Relaxed point defects in MgZn3O4 (P-4m2)

Each is one defect in a periodic cell, named by the atoms that it adds and removes. Nearby atoms may have rearranged, and its site needn't be the most stable one. Unless it was free, the lattice is the bulk crystal's, which may come from another functional.

One interstitial Mg atom (Mg17O64Zn48, charge +1, atomic moments summing to 0.5 μB), relaxed in r2SCAN:
129
Lattice="6.4619 6.4619 0 -6.4619 6.4619 0 0 0 18.086" pbc="T T T"
O -6.415 6.459 0.022
O -3.281 6.462 0.022
Zn -0.225 1.792 1.125
Zn -3.003 4.67 1.121
Zn 0.036 4.875 1.14
Zn 3.194 4.874 1.14
Mg -4.847 6.46 1.091
Zn 0.037 8.048 1.14
Zn 3.196 8.048 1.14
Zn -3.001 8.253 1.114
Zn -0.232 11.131 1.111
O -1.556 4.836 2.342
O 1.615 4.828 2.301
O 4.789 4.835 2.339
O -4.844 4.948 2.257
O -4.849 7.976 2.255
O -1.557 8.087 2.339
O 1.616 8.094 2.301
O 4.787 8.088 2.342
Mg 1.616 3.197 3.396
Mg 1.615 6.462 3.419
Mg 1.615 9.726 3.395
Mg -1.616 3.231 3.487
Mg -1.594 6.462 3.456
Mg 4.824 6.461 3.456
Mg -1.615 9.692 3.484
Mg -4.846 6.461 3.682
O 0.023 3.209 4.515
O 3.209 3.208 4.515
O 0.02 6.462 4.528
O 3.211 6.461 4.529
O 0.023 9.715 4.516
O 3.207 9.715 4.517
O -3.177 6.462 4.586
O 6.408 6.462 4.586
Zn -0.023 1.641 5.725
Zn -3.208 4.822 5.725
Zn 0.027 4.841 5.669
Zn 3.205 4.84 5.669
Zn -3.207 8.102 5.725
Zn 0.027 8.083 5.669
Zn 3.204 8.082 5.669
Zn -0.022 11.283 5.725
O 1.616 1.615 6.799
O -4.846 4.846 6.8
O -1.582 4.835 6.801
O 1.616 4.839 6.807
O 4.814 4.835 6.801
O -1.582 8.087 6.801
O 1.615 8.082 6.807
O 4.813 8.086 6.801
Zn 1.616 3.232 7.945
Zn -4.846 6.461 7.937
Zn -1.595 6.461 7.927
Zn 1.616 6.46 7.933
Zn 4.826 6.46 7.927
Zn 1.616 9.689 7.945
Zn -1.615 3.23 7.951
Zn -1.615 9.691 7.951
O -3.222 6.46 9.037
O 6.453 6.46 9.038
O -3.232 3.234 9.061
O 0.002 3.224 9.061
O 0.006 6.46 9.054
O 3.225 6.46 9.054
O -3.232 9.686 9.061
O 0.002 9.696 9.061
Zn 0.006 1.604 10.177
Zn 0.001 4.847 10.178
Zn 3.231 4.847 10.178
Zn -3.236 4.854 10.177
Zn -3.237 8.065 10.177
Zn 0.001 8.071 10.177
Zn 3.23 8.072 10.177
Zn 0.006 11.316 10.177
O 1.616 1.619 11.311
O 4.851 4.85 11.298
O -1.619 4.851 11.297
O 1.616 4.855 11.298
O -1.62 8.069 11.297
O 1.616 8.065 11.298
O 4.851 8.069 11.298
O 1.616 11.302 11.311
Zn -1.615 3.23 12.4
Zn 1.616 3.249 12.417
Zn -4.846 6.46 12.418
Zn -1.605 6.46 12.42
Zn 1.616 6.46 12.428
Zn 4.837 6.459 12.42
Zn -1.616 9.69 12.4
Zn 1.615 9.672 12.416
O -0.007 3.255 13.554
O 3.238 3.254 13.555
O -6.46 6.461 13.568
O -3.232 6.461 13.568
O 0 6.462 13.57
O 3.232 6.462 13.569
O -0.007 9.668 13.554
O 3.238 9.669 13.554
Mg -0.019 1.637 14.616
Mg -3.214 4.824 14.617
Mg -3.215 8.098 14.618
Mg -0.019 11.285 14.616
Mg 0.001 4.856 14.663
Mg 3.228 4.856 14.663
Mg 0.002 8.067 14.663
Mg 3.228 8.068 14.662
O 1.613 1.67 15.729
O 1.614 11.253 15.727
O -1.631 4.861 15.775
O 1.615 4.858 15.781
O 4.86 4.862 15.774
O -1.631 8.059 15.774
O 1.615 8.064 15.781
O 4.859 8.061 15.774
Zn -4.856 6.461 16.624
Zn -1.616 3.229 16.854
Zn 1.613 3.259 16.91
Zn -1.616 6.46 16.915
Zn 1.614 6.461 16.925
Zn 4.841 6.462 16.914
Zn -1.616 9.691 16.851
Zn 1.616 9.665 16.909
O -0.014 3.28 18.043
O 3.243 3.283 18.039
O -0.013 9.638 18.038
O 3.244 9.641 18.042
O -0.017 6.461 18.073
O 3.245 6.461 18.074

One interstitial Zn atom (Mg16O64Zn49, charge +2), relaxed in r2SCAN:
129
Lattice="6.4619 6.4619 0 -6.4619 6.4619 0 0 0 18.086" pbc="T T T"
O -6.447 6.458 0.007
O -3.245 6.463 0.005
Zn -0.21 1.785 1.125
Zn -3.018 4.676 1.124
Zn 0.034 4.874 1.146
Zn 3.195 4.874 1.146
Zn -4.843 6.459 1.092
Zn 0.036 8.049 1.146
Zn 3.198 8.049 1.146
Zn -3.015 8.247 1.119
Zn -0.216 11.137 1.118
O -1.564 4.838 2.327
O 1.615 4.833 2.293
O 4.796 4.839 2.326
O -4.843 4.914 2.27
O -4.849 8.008 2.268
O -1.565 8.085 2.326
O 1.617 8.09 2.293
O 4.797 8.084 2.327
Mg 1.616 3.223 3.419
Mg 1.615 6.462 3.426
Mg 1.616 9.7 3.42
Mg -1.615 3.23 3.483
Mg -1.595 6.462 3.457
Mg 4.825 6.461 3.458
Mg -1.615 9.692 3.481
Mg -4.847 6.461 3.667
O 0.018 3.214 4.511
O 3.214 3.215 4.511
O 0.018 6.461 4.52
O 3.213 6.461 4.521
O 0.017 9.708 4.511
O 3.214 9.708 4.512
O -3.182 6.462 4.571
O 6.411 6.462 4.571
Zn -0.024 1.64 5.725
Zn -3.209 4.822 5.723
Zn 0.021 4.845 5.68
Zn 3.21 4.845 5.68
Zn -3.207 8.102 5.724
Zn 0.021 8.078 5.679
Zn 3.209 8.077 5.68
Zn -0.023 11.284 5.724
O 1.615 1.615 6.79
O -4.847 4.846 6.79
O -1.588 4.837 6.798
O 1.615 4.841 6.802
O 4.818 4.837 6.798
O -1.587 8.085 6.799
O 1.615 8.08 6.803
O 4.817 8.085 6.799
Zn 1.615 3.231 7.944
Zn -4.847 6.461 7.935
Zn -1.598 6.461 7.932
Zn 1.615 6.46 7.938
Zn 4.828 6.461 7.932
Zn 1.615 9.691 7.944
Zn -1.617 3.23 7.952
Zn -1.616 9.692 7.952
O -3.225 6.46 9.035
O 6.455 6.46 9.036
O -3.234 3.234 9.058
O 0.001 3.225 9.058
O 0.004 6.46 9.054
O 3.225 6.46 9.054
O -3.233 9.687 9.058
O 0.002 9.695 9.058
Zn 0.004 1.604 10.174
Zn -0.001 4.846 10.177
Zn 3.231 4.846 10.177
Zn -3.237 4.854 10.174
Zn -3.237 8.066 10.174
Zn -0.001 8.073 10.176
Zn 3.23 8.073 10.176
Zn 0.004 11.316 10.174
O 1.615 1.615 11.31
O -1.621 4.85 11.3
O 1.615 4.852 11.3
O -1.621 8.07 11.3
O 1.615 8.067 11.3
O 4.851 8.07 11.3
O -1.611 11.311 11.3
O 1.615 11.305 11.311
Zn -1.616 3.229 12.399
Zn 1.615 3.243 12.408
Zn -4.847 6.46 12.415
Zn -1.613 6.459 12.415
Zn 1.615 6.459 12.419
Zn 4.844 6.46 12.415
Zn -1.616 9.69 12.399
Zn 1.615 9.677 12.408
O -0.005 3.249 13.561
O 3.235 3.249 13.562
O -6.458 6.461 13.581
O -3.236 6.461 13.581
O -0.003 6.461 13.573
O 3.234 6.462 13.573
O -0.005 9.673 13.56
O 3.235 9.674 13.561
Mg -0.017 1.637 14.618
Mg -3.215 4.825 14.619
Mg -3.215 8.098 14.62
Mg -0.017 11.286 14.618
Mg 0.004 4.853 14.651
Mg 3.227 4.853 14.651
Mg 0.005 8.07 14.651
Mg 3.226 8.07 14.651
O 1.614 1.668 15.752
O -1.625 4.856 15.784
O 1.615 4.859 15.789
O 4.857 4.857 15.785
O -1.625 8.066 15.783
O 1.616 8.063 15.789
O 4.856 8.066 15.784
O 1.615 11.255 15.751
Zn -4.854 6.462 16.63
Zn -1.615 3.23 16.857
Zn 1.615 3.265 16.907
Zn -1.571 6.461 16.886
Zn 1.615 6.461 16.92
Zn 4.801 6.462 16.887
Zn -1.615 9.691 16.856
Zn 1.617 9.659 16.906
O -0.01 3.275 18.049
O 3.241 3.277 18.048
O -0.009 9.645 18.047
O 3.242 9.647 18.049
O -0.009 6.462 18.08
O 3.24 6.461 18.081

One interstitial Zn atom (Mg16O64Zn49, charge +1, atomic moments summing to 0.6 μB), relaxed in r2SCAN:
129
Lattice="6.4619 6.4619 0 -6.4619 6.4619 0 0 0 18.086" pbc="T T T"
Zn -0.207 1.774 1.121
Zn -3.023 4.687 1.121
Zn 0.033 4.872 1.142
Zn 3.197 4.872 1.142
Zn -4.846 6.46 1.094
Zn 0.033 8.051 1.142
Zn 3.198 8.05 1.142
Zn -3.022 8.234 1.119
Zn -0.209 11.15 1.118
O -1.561 4.836 2.336
O 1.615 4.835 2.301
O 4.793 4.836 2.336
O -4.844 4.913 2.299
O -4.849 8.008 2.297
O -1.562 8.087 2.336
O 1.616 8.087 2.302
O 4.793 8.087 2.336
Mg 1.615 3.223 3.417
Mg 1.615 6.461 3.422
Mg 1.615 9.7 3.418
Mg -1.616 3.23 3.478
Mg -1.6 6.461 3.451
Mg 4.83 6.461 3.451
Mg -1.616 9.692 3.477
Mg -4.847 6.461 3.665
O 0.016 3.218 4.523
O 3.215 3.218 4.522
O 0.015 6.461 4.527
O 3.215 6.461 4.527
O 0.016 9.705 4.523
O 3.215 9.705 4.524
O -3.181 6.462 4.586
O 6.411 6.462 4.586
Zn -0.023 1.641 5.72
Zn -3.209 4.821 5.72
Zn 0.021 4.847 5.676
Zn 3.209 4.846 5.675
Zn -3.208 8.103 5.72
Zn 0.021 8.076 5.676
Zn 3.209 8.075 5.676
Zn -0.023 11.283 5.72
O 1.615 1.616 6.798
O -1.587 4.837 6.805
O 1.615 4.842 6.808
O 4.818 4.837 6.805
O -1.587 8.085 6.806
O 1.615 8.08 6.809
O 4.818 8.085 6.805
O 1.615 11.307 6.798
Zn 1.615 3.232 7.943
Zn -4.847 6.461 7.934
Zn -1.599 6.461 7.93
Zn 1.615 6.46 7.936
Zn 4.829 6.461 7.93
Zn 1.615 9.69 7.943
Zn -1.616 3.23 7.95
Zn -1.616 9.692 7.95
O -3.225 6.46 9.038
O 6.455 6.46 9.038
O -3.233 3.234 9.06
O 0.002 3.225 9.06
O 0.004 6.46 9.056
O 3.226 6.46 9.055
O -3.233 9.686 9.06
O 0.002 9.696 9.06
Zn 0.004 1.603 10.175
Zn 0 4.846 10.177
Zn 3.231 4.846 10.177
Zn -3.235 4.854 10.176
Zn -3.235 8.065 10.175
Zn 0 8.073 10.177
Zn 3.231 8.073 10.177
Zn 0.004 11.316 10.176
O -1.619 4.851 11.297
O 1.615 4.851 11.297
O 4.85 4.85 11.297
O -4.847 8.075 11.306
O -1.619 8.069 11.297
O 1.615 8.068 11.297
O 4.85 8.069 11.297
O 1.615 11.307 11.306
Zn -1.615 3.229 12.4
Zn 1.616 3.24 12.41
Zn -4.846 6.459 12.42
Zn -1.607 6.46 12.42
Zn 1.616 6.459 12.421
Zn 4.839 6.46 12.42
Zn -1.616 9.69 12.401
Zn 1.616 9.679 12.41
O -0.004 3.248 13.55
O -0.004 9.675 13.549
O 3.236 9.675 13.55
O 3.236 3.247 13.55
O -6.461 6.461 13.568
O -3.231 6.462 13.568
O 0.002 6.462 13.567
O 3.23 6.462 13.567
Mg -0.017 1.634 14.622
Mg -3.215 4.826 14.622
Mg -3.215 8.096 14.623
Mg -0.017 11.288 14.621
Mg 0.006 4.85 14.654
Mg 3.224 4.85 14.654
Mg 0.007 8.073 14.654
Mg 3.224 8.073 14.654
O 1.614 1.666 15.732
O 1.615 11.257 15.731
O -1.621 4.855 15.766
O 1.615 4.854 15.778
O 4.852 4.855 15.766
O -1.621 8.068 15.766
O 1.615 8.068 15.779
O 4.851 8.068 15.766
Zn -4.85 6.461 16.651
Zn -1.616 3.23 16.861
Zn 1.614 3.254 16.914
Zn -1.573 6.462 16.888
Zn 1.615 6.461 16.919
Zn 4.804 6.462 16.888
Zn -1.616 9.692 16.861
Zn 1.615 9.669 16.914
O -0.013 3.278 18.047
O 3.243 3.278 18.046
O -0.013 9.645 18.046
O 3.243 9.645 18.046
O -3.23 6.462 18.082
O -0.005 6.462 18.075
O 3.235 6.461 18.075
O 6.461 6.46 18.082

O in place of one Mg atom (Mg15O65Zn48, charge +2), loosely relaxed in r2SCAN:
128
Lattice="6.4619 6.4619 0 -6.4619 6.4619 0 0 0 18.086" pbc="T T T"
O 0 3.261 0.098
O 0.001 12.893 0.099
Zn -0.002 8.077 1.141
Zn -0.002 1.615 1.199
Zn -3.231 4.846 1.156
Zn 3.233 4.849 1.155
Zn 0 4.912 1.198
Zn -3.233 8.078 1.155
Zn 3.231 8.077 1.155
Zn 0 11.242 1.199
O -4.833 4.832 2.292
O -1.628 4.863 2.292
O 1.629 4.862 2.29
O -4.834 8.077 2.297
O -1.616 8.077 2.274
O 1.613 8.077 2.274
O 4.832 8.077 2.297
O -1.628 11.293 2.293
Mg -1.621 3.238 3.4
Mg 1.62 3.238 3.4
Mg -4.843 6.456 3.401
Mg -1.624 6.474 3.407
Mg 1.623 6.474 3.406
Mg 4.841 6.456 3.401
Mg -1.624 9.681 3.407
Mg 1.623 9.681 3.406
O -0.001 0 4.5
O -3.229 3.23 4.515
O -0.001 3.232 4.498
O 3.227 3.229 4.516
O -3.234 6.465 4.516
O -0.001 6.463 4.499
O 3.233 6.464 4.516
O -0.001 9.692 4.499
Zn -0.004 1.616 5.634
Zn -3.237 4.847 5.645
Zn -0.004 4.845 5.632
Zn 3.225 4.846 5.645
Zn -0.003 8.077 5.631
Zn 3.242 8.079 5.649
Zn -0.004 11.309 5.632
Zn -3.253 8.078 5.652
O -1.609 1.616 6.79
O 1.599 1.616 6.793
O -1.615 4.846 6.776
O 1.605 4.845 6.779
O 4.847 4.847 6.776
O -1.618 8.078 6.768
O 1.611 8.077 6.77
O 1.606 11.309 6.779
Zn -1.615 3.237 7.907
Zn 1.596 3.236 7.91
Zn -4.865 6.457 7.909
Zn -1.614 6.465 7.888
Zn 1.601 6.465 7.891
Zn 4.848 6.457 7.906
Zn -1.614 9.69 7.889
Zn 1.601 9.689 7.891
O -3.229 6.462 9.02
O -0.007 6.478 9.038
O 3.217 6.463 9.022
O -3.229 9.692 9.02
O -0.007 9.676 9.038
O 3.217 9.691 9.023
O -0.009 3.246 9.057
O -0.009 12.907 9.056
Zn -3.238 4.847 10.142
Zn 3.225 4.846 10.142
Zn -0.01 1.614 10.17
Zn -0.008 4.875 10.176
Zn -3.207 8.077 10.15
Zn -0.009 8.077 10.189
Zn 3.197 8.076 10.154
Zn -0.008 11.279 10.176
O -1.639 4.881 11.283
O 1.626 4.88 11.282
O -4.827 8.077 11.261
O -1.622 8.077 11.316
O 1.608 8.077 11.315
O 4.814 8.077 11.267
O -1.639 11.273 11.283
O 1.626 11.274 11.282
Zn -1.612 3.232 12.393
Zn 1.601 3.231 12.392
Zn -4.861 6.462 12.393
Zn 4.852 6.46 12.395
Zn -1.624 6.47 12.465
Zn 1.614 6.469 12.465
Zn -1.625 9.684 12.465
Zn 1.614 9.684 12.464
O -0.005 3.428 13.39
O -0.004 12.73 13.395
O -3.2 3.227 13.586
O 3.19 3.226 13.586
O -3.271 6.466 13.586
O -0.004 6.48 13.598
O 3.262 6.466 13.586
O -0.004 9.674 13.597
Mg -3.233 4.847 14.681
Mg -0.002 4.841 14.686
Mg 3.229 4.846 14.681
Mg -3.341 8.077 14.66
Mg -0.001 8.077 14.721
Mg 3.339 8.078 14.657
Mg -0.002 11.312 14.687
O 0.007 1.632 15.145
O -1.617 4.847 15.804
O 1.614 4.85 15.804
O 4.845 4.845 15.805
O -1.705 8.077 15.773
O 1.705 8.078 15.771
O 1.614 11.305 15.805
O -1.255 1.616 15.946
O 1.261 1.617 15.95
Zn -1.625 6.484 16.938
Zn 1.627 6.486 16.938
Zn -1.626 9.67 16.938
Zn 1.626 9.669 16.939
Zn -1.568 3.379 17.062
Zn 1.569 3.383 17.062
Zn -4.893 6.31 17.063
Zn 4.897 6.317 17.058
O -3.216 3.223 18.072
O 3.216 3.224 18.072
O -3.245 6.469 18.072
O 0.001 6.472 18.057
O 3.248 6.471 18.069
O 0 9.683 18.058

O in place of one Mg atom (Mg15O65Zn48, charge -2), loosely relaxed in r2SCAN:
128
Lattice="6.4619 6.4619 0 -6.4619 6.4619 0 0 0 18.086" pbc="T T T"
O -0.003 3.26 0.036
O -0.009 6.474 0.02
O 0.005 9.674 0.027
O -3.231 3.244 0.057
O 3.245 3.246 0.062
O -3.209 6.417 0.068
O 3.23 6.443 0.082
O 0.002 12.889 0.064
Zn 0.006 1.622 1.104
Zn -0.007 4.866 1.138
Zn -3.244 8.064 1.108
Zn 3.257 8.082 1.132
Zn -3.225 4.828 1.173
Zn 3.228 4.835 1.167
Zn -0.008 8.069 1.152
Zn -0.004 11.278 1.152
O -1.596 1.614 2.305
O -1.605 4.843 2.328
O 1.601 4.845 2.319
O -4.85 8.071 2.296
O -1.625 8.071 2.307
O 1.62 8.073 2.303
O -1.61 11.297 2.327
O 1.608 11.294 2.324
Mg -1.612 3.222 3.392
Mg 1.61 3.221 3.382
Mg -4.852 6.459 3.384
Mg -1.622 6.461 3.395
Mg 1.616 6.46 3.391
Mg 4.849 6.46 3.385
Mg -1.623 9.68 3.395
Mg 1.616 9.679 3.397
O 0.001 3.215 4.503
O -3.239 6.447 4.507
O -0.002 6.448 4.504
O 3.233 6.447 4.505
O -3.239 9.676 4.505
O -0.004 9.675 4.505
O 3.234 9.674 4.509
O -0.002 12.913 4.504
Zn -0.008 1.603 5.632
Zn -3.234 4.829 5.64
Zn -0.006 4.827 5.631
Zn 3.225 4.827 5.638
Zn -3.24 8.061 5.641
Zn -0.007 8.059 5.634
Zn 3.233 8.057 5.644
Zn -0.007 11.294 5.629
O 1.602 1.611 6.761
O -1.617 4.822 6.77
O 1.606 4.821 6.766
O -1.618 8.054 6.763
O 1.608 8.058 6.762
O 4.848 8.062 6.772
O -1.617 11.288 6.767
O 1.607 11.299 6.766
Zn -1.604 3.209 7.922
Zn 1.598 3.211 7.922
Zn -1.604 6.438 7.908
Zn 1.596 6.437 7.898
Zn 4.858 6.443 7.909
Zn -4.869 6.462 7.898
Zn -1.614 9.667 7.906
Zn 1.594 9.676 7.897
O 0 6.436 9.035
O 3.223 6.448 8.988
O -3.24 6.482 8.987
O 6.461 6.46 9.035
O -3.233 9.663 9.009
O -0.005 9.677 9.029
O 3.218 9.674 9
O -0.004 3.212 9.054
Zn 3.244 4.832 10.145
Zn -3.269 4.861 10.112
Zn 3.178 8.05 10.144
Zn -0.004 1.599 10.224
Zn 0.009 4.821 10.231
Zn -3.211 8.062 10.189
Zn -0.013 8.056 10.179
Zn 0.004 11.307 10.197
O -1.676 4.892 11.22
O -1.628 11.28 11.25
O -4.828 4.828 11.263
O 1.663 4.857 11.266
O 4.79 8.036 11.252
O -4.827 8.069 11.29
O -1.607 8.062 11.311
O 1.597 8.069 11.3
Zn -1.836 3.209 12.314
Zn -1.562 9.708 12.446
Zn 1.561 9.708 12.444
Zn 1.711 3.196 12.464
Zn -1.597 6.432 12.48
Zn 1.596 6.436 12.463
Zn 4.847 6.45 12.481
Zn -4.879 6.475 12.5
O -0.153 3.716 13.062
O -0.02 12.667 13.428
O -3.224 6.463 13.581
O 0.009 6.457 13.617
O 3.208 6.456 13.58
O -3.142 9.722 13.587
O 0.007 9.652 13.617
O 3.171 9.694 13.588
O 0.491 2.848 14.189
Mg 0.047 4.759 14.736
Mg -3.225 4.852 14.714
Mg 3.256 4.858 14.73
Mg -3.28 8.094 14.703
Mg -0.006 8.053 14.726
Mg 3.232 8.069 14.71
Mg 0.004 11.307 14.735
O -1.603 4.845 15.814
O -1.61 8.064 15.814
O 1.591 8.081 15.828
O 1.631 11.281 15.838
O 1.661 4.903 15.865
O -1.604 11.278 15.856
O 4.618 8.049 15.984
O -4.605 8.052 16.041
Zn -1.59 3.195 16.917
Zn 1.594 3.227 16.918
Zn -4.866 6.449 16.963
Zn -1.644 6.457 16.95
Zn 1.646 6.493 16.989
Zn 4.874 6.464 16.955
Zn -1.635 9.657 16.968
Zn 1.643 9.676 16.972

O in place of one Mg atom (Mg15O65Zn48, charge +1, atomic moments summing to 0.9 μB), loosely relaxed in r2SCAN:
128
Lattice="6.4619 6.4619 0 -6.4619 6.4619 0 0 0 18.086" pbc="T T T"
O -0.002 3.262 0.098
O -0.002 12.893 0.099
Zn -0.004 8.077 1.143
Zn -0.004 1.616 1.198
Zn -3.233 4.847 1.156
Zn 3.23 4.847 1.156
Zn -0.001 4.911 1.198
Zn -3.232 8.077 1.155
Zn 3.226 8.077 1.156
Zn -0.001 11.244 1.199
O 4.832 4.831 2.287
O -1.63 4.862 2.287
O 1.628 4.862 2.287
O -4.835 8.077 2.29
O -1.616 8.077 2.272
O 1.61 8.077 2.272
O 4.829 8.078 2.291
O 1.628 11.293 2.288
Mg -1.622 3.237 3.402
Mg 1.62 3.237 3.402
Mg -4.842 6.456 3.403
Mg -1.625 6.473 3.411
Mg 1.622 6.473 3.411
Mg 4.84 6.456 3.403
Mg -1.625 9.682 3.411
Mg 1.622 9.682 3.411
O -3.229 3.23 4.506
O -0.001 3.232 4.485
O 3.226 3.229 4.506
O -3.236 6.465 4.506
O -0.001 6.463 4.49
O 3.233 6.464 4.506
O 6.46 6.462 4.486
O -0.001 9.692 4.49
Zn -0.004 1.616 5.635
Zn -0.004 4.844 5.636
Zn -0.003 8.078 5.639
Zn -0.005 11.311 5.636
Zn -3.238 4.847 5.652
Zn 3.224 4.847 5.653
Zn -3.252 8.078 5.658
Zn 3.244 8.078 5.657
O -1.604 1.616 6.78
O 1.597 1.616 6.782
O -1.614 4.845 6.768
O 1.604 4.845 6.771
O 4.847 4.848 6.768
O -1.618 8.078 6.761
O 1.612 8.078 6.763
O 1.604 11.31 6.771
Zn -1.61 3.234 7.91
Zn 1.597 3.234 7.913
Zn -4.865 6.459 7.912
Zn -1.611 6.464 7.893
Zn 1.601 6.464 7.896
Zn 4.852 6.459 7.91
Zn -1.611 9.692 7.893
Zn 1.601 9.691 7.896
O -3.23 6.463 9.017
O -0.005 6.477 9.038
O 3.221 6.464 9.019
O -3.23 9.691 9.017
O -0.005 9.678 9.038
O 3.221 9.691 9.019
O -0.007 3.247 9.057
O -0.007 12.908 9.056
Zn -3.236 4.847 10.139
Zn 3.227 4.846 10.139
Zn -3.204 8.077 10.147
Zn -0.008 1.615 10.167
Zn -0.006 4.874 10.179
Zn -0.008 8.077 10.189
Zn 3.196 8.077 10.151
Zn -0.006 11.281 10.178
O -1.639 4.881 11.289
O 1.63 4.881 11.288
O -4.824 8.077 11.263
O -1.621 8.077 11.325
O 1.609 8.077 11.323
O 4.815 8.077 11.268
O -1.639 11.274 11.29
O 1.629 11.274 11.288
Zn -1.621 3.23 12.385
Zn 1.612 3.229 12.383
Zn -4.85 6.465 12.384
Zn 4.842 6.463 12.386
Zn -1.622 6.468 12.462
Zn 1.614 6.468 12.46
Zn -1.623 9.686 12.461
Zn 1.614 9.686 12.46
O -0.003 3.422 13.383
O -0.003 12.735 13.387
O -3.2 3.226 13.598
O 3.192 3.226 13.598
O -3.269 6.466 13.598
O -0.003 6.477 13.609
O 3.261 6.466 13.598
O -0.004 9.677 13.609
Mg -3.233 4.846 14.68
Mg -0.001 4.834 14.68
Mg 3.23 4.846 14.681
Mg -3.34 8.077 14.661
Mg 0 8.077 14.715
Mg 3.339 8.077 14.66
Mg -0.001 11.319 14.679
O 0.002 1.628 15.163
O -1.615 4.845 15.807
O 1.613 4.845 15.808
O 4.847 4.847 15.807
O -1.703 8.077 15.779
O 1.703 8.077 15.779
O 1.612 11.309 15.808
O -1.272 1.616 15.964
O 1.272 1.616 15.965
Zn -1.625 6.481 16.935
Zn 1.623 6.482 16.935
Zn -1.625 9.673 16.935
Zn 1.623 9.672 16.936
Zn -1.572 3.372 17.059
Zn 1.569 3.373 17.06
Zn -4.894 6.319 17.06
Zn 4.892 6.32 17.058
O -3.221 3.224 18.074
O 3.219 3.224 18.073
O -3.244 6.469 18.072
O -0.001 6.472 18.059
O 3.242 6.469 18.072
O -0.001 9.683 18.059

O in place of one Mg atom (Mg15O65Zn48, charge -1, atomic moments summing to 0.9 μB), loosely relaxed in r2SCAN:
128
Lattice="6.4619 6.4619 0 -6.4619 6.4619 0 0 0 18.086" pbc="T T T"
O -3.24 3.251 0.047
O 0.001 3.263 0.041
O 3.242 3.251 0.048
O -3.238 6.45 0.044
O -0.001 6.475 0.003
O 3.239 6.451 0.045
O 0.001 9.674 0.007
O 0.001 12.897 0.041
Zn 0.001 1.617 1.113
Zn 0 4.875 1.145
Zn -3.25 8.082 1.127
Zn 0 8.074 1.147
Zn 3.251 8.082 1.128
Zn 0 11.28 1.141
Zn -3.236 4.85 1.16
Zn 3.237 4.85 1.161
O -1.603 1.616 2.293
O 1.605 1.615 2.293
O -1.611 4.853 2.306
O 1.611 4.853 2.306
O -1.623 8.074 2.29
O 1.623 8.074 2.29
O -1.606 11.302 2.309
O 1.606 11.302 2.308
Mg -1.611 3.23 3.382
Mg 1.611 3.23 3.382
Mg -4.851 6.462 3.383
Mg -1.618 6.467 3.391
Mg 1.618 6.467 3.391
Mg 4.851 6.462 3.383
Mg -1.619 9.685 3.388
Mg 1.618 9.685 3.387
O 0 3.221 4.499
O -3.236 6.453 4.499
O 0 6.456 4.5
O 3.236 6.453 4.499
O -3.236 9.682 4.496
O 0 9.683 4.494
O 3.236 9.682 4.496
O 0 12.915 4.499
Zn 0 1.604 5.629
Zn -3.232 4.833 5.631
Zn 0 4.835 5.628
Zn 3.231 4.834 5.631
Zn -3.237 8.067 5.632
Zn 0 8.073 5.628
Zn 3.236 8.067 5.632
Zn 0 11.297 5.627
O -1.613 4.828 6.767
O 1.613 4.828 6.767
O -4.851 8.056 6.767
O -1.616 8.071 6.76
O 1.615 8.071 6.76
O 4.85 8.056 6.766
O -1.614 11.292 6.765
O 1.614 11.292 6.765
Zn -1.612 3.206 7.898
Zn 1.61 3.206 7.899
Zn -4.854 6.441 7.903
Zn 4.855 6.441 7.903
Zn -1.606 6.453 7.885
Zn 1.605 6.453 7.886
Zn -1.605 9.68 7.905
Zn 1.605 9.68 7.905
O -0.001 3.21 9.035
O -3.221 6.455 9.008
O -0.001 6.465 9.028
O 3.222 6.456 9.007
O -3.233 9.671 9.017
O 0 9.682 9.04
O 3.232 9.671 9.017
O 0 12.901 9.036
Zn -3.23 4.84 10.14
Zn 3.231 4.841 10.139
Zn 0 1.587 10.18
Zn -0.001 4.84 10.151
Zn -3.198 8.057 10.162
Zn -0.001 8.073 10.189
Zn 3.197 8.057 10.162
Zn 0.001 11.298 10.21
O -4.812 4.817 11.267
O 4.813 4.816 11.266
O -1.614 4.85 11.275
O 1.614 4.853 11.272
O -4.825 8.055 11.271
O -1.609 8.066 11.32
O 1.609 8.067 11.32
O 4.825 8.054 11.271
Zn -1.752 3.207 12.343
Zn 1.753 3.211 12.34
Zn -1.598 6.443 12.468
Zn 1.597 6.444 12.467
Zn -4.864 6.454 12.476
Zn 4.862 6.451 12.476
Zn -1.585 9.709 12.457
Zn 1.585 9.71 12.457
O 0 3.446 13.337
O -0.001 12.691 13.428
O -3.236 3.242 13.586
O 3.235 3.243 13.585
O 0 6.416 13.62
O -3.217 6.458 13.575
O 3.216 6.458 13.574
O 0 9.647 13.608
O 0.016 2.636 14.561
Mg -3.244 4.859 14.717
Mg 3.246 4.86 14.717
Mg 0.001 8.045 14.715
Mg -3.25 8.074 14.696
Mg 3.25 8.073 14.697
Mg 0.001 11.311 14.719
Mg 0.002 4.81 14.803
O -1.643 4.87 15.837
O 1.646 4.874 15.838
O -1.608 8.072 15.802
O 1.609 8.073 15.802
O -1.614 11.286 15.831
O 1.615 11.287 15.83
O -4.65 8.083 15.978
O 4.654 8.079 15.974
Zn -4.876 6.464 16.944
Zn 4.877 6.463 16.944
Zn -1.596 3.227 16.956
Zn 1.598 3.234 16.956
Zn -1.647 6.484 16.971
Zn 1.646 6.486 16.973
Zn -1.635 9.67 16.961
Zn 1.637 9.672 16.961
